Relaxed structures: P63/mmc Ti2GaN(0001) on Pnma GdGaO3(110)

6 cells of Ti2GaN(0001) on 1 of GdGaO3(110), with [1-100] along [001]; the film is strained by +4.5% and +1.9% in the plane and −1.8% along its normal. The learned potential PET-MAD placed the film on the substrate, for up to three pairs of terminations. DFT then relaxed up to 6 Å on each side of the interface, with the rest of the substrate held and the rest of the film rigid, and the same atoms of each slab alone.

The interface (30 Ga, 18 Gd, 12 N, 54 O and 24 Ti atoms), relaxed in r2SCAN+rVV10:
138
Lattice="5.2852 0 0 0 9.3806 0 0 0 46.08" pbc="T T F"
O 2.097 7.198 6.548
Gd 0.09 6.828 7.026
O 4.514 8.827 6.957
O 4.216 4.754 7.093
Ga 2.875 8.293 7.749
Ga 0.12 3.78 8.032
O 1.423 2.53 8.224
Gd 0.028 0.68 8.593
O 0.81 5.397 8.761
O 3.115 0.43 9.004
Gd 2.935 5.002 9.03
O 3.771 7.034 8.959
O 1.086 8.097 8.969
O 4.212 2.975 9.318
Ga 2.557 2.049 9.923
Ga 0.093 6.745 10.041
O 0.994 1.092 10.643
O 2.062 3.701 10.845
Gd 2.557 8.487 10.82
O 4.283 5.367 11.056
O 1.614 6.453 11.204
O 4.726 8.142 11.276
Gd 5.18 3.312 11.407
O 3.646 1.384 11.553
Ga 0 0.394 12.197
Ga 2.643 5.084 12.197
O 1.595 8.806 12.858
Gd 0.088 6.82 13.032
O 0.527 2.022 13.179
O 3.69 3.79 13.306
O 1.048 4.75 13.32
O 3.17 6.517 13.447
Gd 2.731 1.72 13.594
O 4.238 9.114 13.768
Ga 0 3.455 14.43
Ga 2.643 8.146 14.43
O 1.048 7.177 15.091
Gd 2.554 5.191 15.265
O 2.115 0.393 15.412
O 4.238 2.161 15.539
O 1.595 3.121 15.554
O 4.758 4.888 15.68
Gd 5.197 0.09 15.827
O 3.69 7.485 16.001
Ga 2.643 1.826 16.663
Ga 0 6.516 16.663
O 1.595 5.548 17.325
Gd 0.088 3.562 17.498
O 0.527 8.145 17.645
O 3.69 0.531 17.772
O 1.048 1.492 17.787
O 3.17 3.259 17.913
Gd 2.731 7.842 18.06
O 4.238 5.855 18.234
Ga 0 0.197 18.896
Ga 2.643 4.887 18.896
O 1.048 3.919 19.558
Gd 2.554 1.933 19.732
O 2.115 6.516 19.879
O 4.238 8.283 20.005
O 1.595 9.243 20.02
O 4.758 1.63 20.147
Gd 5.197 6.213 20.294
O 3.69 4.226 20.467
Ga 5.268 3.275 21.148
Ga 2.661 7.923 21.087
O 1.634 2.358 21.821
Gd 0.103 0.324 21.928
O 1.039 7.638 22.147
O 0.519 4.873 22.16
O 3.657 6.564 22.239
O 3.207 9.329 22.312
O 4.284 2.509 22.82
Gd 2.695 4.49 22.792
Ga 0.088 6.426 23.204
Ga 2.659 1.555 23.358
O 1.122 0.544 23.918
Gd 2.563 8.066 24.112
O 1.609 5.998 24.387
O 2.11 3.061 24.559
O 4.616 7.443 24.57
O 3.619 0.667 24.884
Gd 0.063 2.221 24.959
O 4.35 4.255 25.302
Gd 0.064 6.081 26.084
Ga 2.957 3.483 26.333
Ga 3.325 0.722 26.728
O 0.849 7.692 27.64
O 3.57 6.29 27.662
O 0.823 4.81 27.764
Ti 1.721 3.247 28.71
Ti 1.644 9.273 28.691
Ti 4.355 1.615 28.821
Ti 4.397 4.777 28.844
Ti 1.827 6.287 28.806
Ti 4.428 7.781 28.789
N 2.623 1.593 29.84
N 5.232 0.043 29.861
N 5.261 3.163 29.889
N 2.607 4.711 29.936
N 2.617 7.861 29.9
N 5.255 6.284 29.972
Ti 3.479 0.024 30.981
Ti 0.876 1.593 30.954
Ti 3.489 3.151 31.009
Ti 0.85 4.701 31.043
Ti 0.847 7.877 31.027
Ti 3.477 6.293 31.062
Ga 1.714 0.028 33.138
Ga 4.356 1.592 33.138
Ga 1.714 3.155 33.138
Ga 4.356 4.719 33.138
Ga 1.714 6.282 33.138
Ga 4.356 7.846 33.138
Ti 3.489 0.026 35.247
Ti 0.846 1.59 35.247
Ti 3.489 3.153 35.247
Ti 0.846 4.716 35.247
Ti 3.489 6.28 35.247
Ti 0.846 7.843 35.247
N 5.25 0.026 36.363
N 2.607 1.59 36.363
N 5.25 3.153 36.363
N 2.607 4.717 36.363
N 5.25 6.28 36.363
N 2.607 7.844 36.363
Ti 1.725 0.024 37.48
Ti 4.368 1.587 37.48
Ti 1.725 3.151 37.48
Ti 4.368 4.714 37.48
Ti 1.725 6.278 37.48
Ti 4.368 7.841 37.48
Ga 3.487 0.022 39.608
Ga 0.845 1.585 39.608
Ga 3.487 3.149 39.608
Ga 0.845 4.712 39.608
Ga 3.487 6.276 39.608
Ga 0.845 7.839 39.608

The strained slab of P63/mmc Ti2GaN(0001) alone (12 Ga, 12 N and 24 Ti atoms), relaxed in r2SCAN+rVV10:
48
Lattice="5.2852 0 0 0 9.3806 0 0 0 24" pbc="T T F"
Ti 4.388 1.552 6.59
Ti 1.745 3.116 6.59
Ti 4.388 4.679 6.59
Ti 1.745 6.242 6.59
Ti 4.388 7.806 6.59
Ti 1.745 9.369 6.59
N 2.626 1.553 7.675
N 5.269 3.116 7.675
N 2.626 4.68 7.675
N 5.269 6.243 7.675
N 2.626 7.806 7.675
N 5.269 9.37 7.675
Ti 0.864 1.553 8.792
Ti 3.506 3.116 8.792
Ti 0.864 4.68 8.792
Ti 3.506 6.243 8.792
Ti 0.864 7.806 8.792
Ti 3.506 9.37 8.792
Ga 4.376 1.553 10.918
Ga 1.734 3.117 10.918
Ga 4.376 4.68 10.918
Ga 1.734 6.244 10.918
Ga 4.376 7.807 10.918
Ga 1.734 9.37 10.918
Ti 0.866 1.551 13.027
Ti 3.509 3.114 13.027
Ti 0.866 4.678 13.027
Ti 3.509 6.241 13.027
Ti 0.866 7.805 13.027
Ti 3.509 9.368 13.027
N 2.627 1.551 14.143
N 5.27 3.115 14.143
N 2.627 4.678 14.143
N 5.27 6.242 14.143
N 2.627 7.805 14.143
N 5.27 9.368 14.143
Ti 4.388 1.549 15.26
Ti 1.745 3.112 15.26
Ti 4.388 4.676 15.26
Ti 1.745 6.239 15.26
Ti 4.388 7.803 15.26
Ti 1.745 9.366 15.26
Ga 0.865 1.547 17.388
Ga 3.507 3.11 17.388
Ga 0.865 4.673 17.388
Ga 3.507 6.237 17.388
Ga 0.865 7.8 17.388
Ga 3.507 9.364 17.388

The interface (30 Ga, 18 Gd, 12 N, 54 O and 24 Ti atoms), relaxed in r2SCAN+rVV10:
138
Lattice="5.2852 0 0 0 9.3806 0 0 0 46.08" pbc="T T F"
Gd 2.747 2.219 6.838
O 2.019 0.133 6.867
O 4.972 2.167 6.95
O 3.376 4.313 7.296
Ga 5.038 3.759 8.003
Ga 2.596 8.356 8.113
Gd 0.223 0.817 8.741
O 1.678 2.618 8.657
O 0.527 5.256 8.776
O 3.527 7.03 8.993
O 1.016 8.112 9.125
O 3.358 0.386 9.212
Gd 2.635 4.947 9.281
O 4.307 2.938 9.584
Ga 5.236 6.724 9.975
Ga 2.699 2.007 10.227
O 1.095 1.026 10.809
Gd 2.546 8.398 11.021
O 2.097 3.65 11.126
O 4.226 5.411 11.179
O 1.555 6.37 11.233
O 4.723 8.11 11.397
Gd 5.212 3.391 11.572
O 3.701 1.383 11.76
Ga 0 0.394 12.342
Ga 2.643 5.084 12.342
O 1.595 8.806 13.003
Gd 0.088 6.82 13.177
O 0.527 2.022 13.324
O 3.69 3.79 13.451
O 1.048 4.75 13.466
O 3.17 6.517 13.592
Gd 2.731 1.72 13.739
O 4.238 9.114 13.913
Ga 0 3.455 14.575
Ga 2.643 8.146 14.575
O 1.048 7.177 15.236
Gd 2.554 5.191 15.41
O 2.115 0.393 15.557
O 4.238 2.161 15.684
O 1.595 3.121 15.699
O 4.758 4.888 15.825
Gd 5.197 0.09 15.972
O 3.69 7.485 16.146
Ga 2.643 1.826 16.808
Ga 0 6.516 16.808
O 1.595 5.548 17.47
Gd 0.088 3.562 17.643
O 0.527 8.145 17.791
O 3.69 0.531 17.917
O 1.048 1.492 17.932
O 3.17 3.259 18.059
Gd 2.731 7.842 18.206
O 4.238 5.855 18.379
Ga 0 0.197 19.041
Ga 2.643 4.887 19.041
O 1.048 3.919 19.703
Gd 2.554 1.933 19.877
O 2.115 6.516 20.024
O 4.238 8.283 20.15
O 1.595 9.243 20.165
O 4.758 1.63 20.292
Gd 5.197 6.213 20.439
O 3.69 4.226 20.613
Ga 2.637 7.903 21.242
Ga 5.277 3.291 21.251
O 1.591 2.318 21.945
Gd 0.112 0.297 22.141
O 0.577 4.891 22.215
O 3.695 6.64 22.407
O 1.04 7.624 22.424
O 3.188 9.315 22.413
O 4.214 2.629 22.833
Gd 2.756 4.567 22.816
Ga 2.688 1.539 23.296
Ga 0.065 6.251 23.532
O 1.196 0.7 24.182
Gd 2.646 8.003 24.28
O 1.775 5.962 24.478
O 4.408 4.858 24.584
O 3.799 0.886 24.757
O 1.966 3.271 24.855
O 4.689 7.408 24.933
Gd 5.02 2.765 24.992
Ga 2.054 4.895 26.055
Gd 2.234 1.188 26.175
Ga 4.587 6.035 26.237
O 2.189 8.367 27.058
O 0.309 1.773 27.223
O 3.125 2.958 27.254
Ti 3.705 4.706 28.376
Ti 1.082 6.283 28.35
Ti 3.631 7.978 28.371
Ti 1.265 3.133 28.491
Ti 1.051 0.1 28.556
Ti 3.944 1.714 28.592
N 0.252 4.755 29.479
N 2.892 6.341 29.464
N 0.243 7.868 29.517
N 2.907 0.089 29.607
N 0.317 1.648 29.765
N 2.925 3.215 29.752
Ti 4.659 6.328 30.62
Ti 4.665 0.017 30.735
Ti 4.716 3.257 30.717
Ti 2.017 4.812 30.674
Ti 2.023 7.859 30.669
Ti 2.06 1.612 30.754
Ga 1.168 0.076 32.823
Ga 3.811 1.639 32.823
Ga 1.168 3.203 32.823
Ga 3.811 4.766 32.823
Ga 1.168 6.33 32.823
Ga 3.811 7.893 32.823
Ti 4.678 0.073 34.933
Ti 2.035 1.637 34.933
Ti 4.678 3.2 34.933
Ti 2.035 4.764 34.933
Ti 4.678 6.327 34.933
Ti 2.035 7.891 34.933
N 2.917 0.074 36.049
N 0.275 1.637 36.049
N 2.917 3.201 36.049
N 0.275 4.764 36.049
N 2.917 6.327 36.049
N 0.275 7.891 36.049
Ti 1.157 0.071 37.166
Ti 3.799 1.635 37.166
Ti 1.157 3.198 37.166
Ti 3.799 4.762 37.166
Ti 1.157 6.325 37.166
Ti 3.799 7.888 37.166
Ga 4.68 0.069 39.294
Ga 2.037 1.633 39.294
Ga 4.68 3.196 39.294
Ga 2.037 4.76 39.294
Ga 4.68 6.323 39.294
Ga 2.037 7.886 39.294
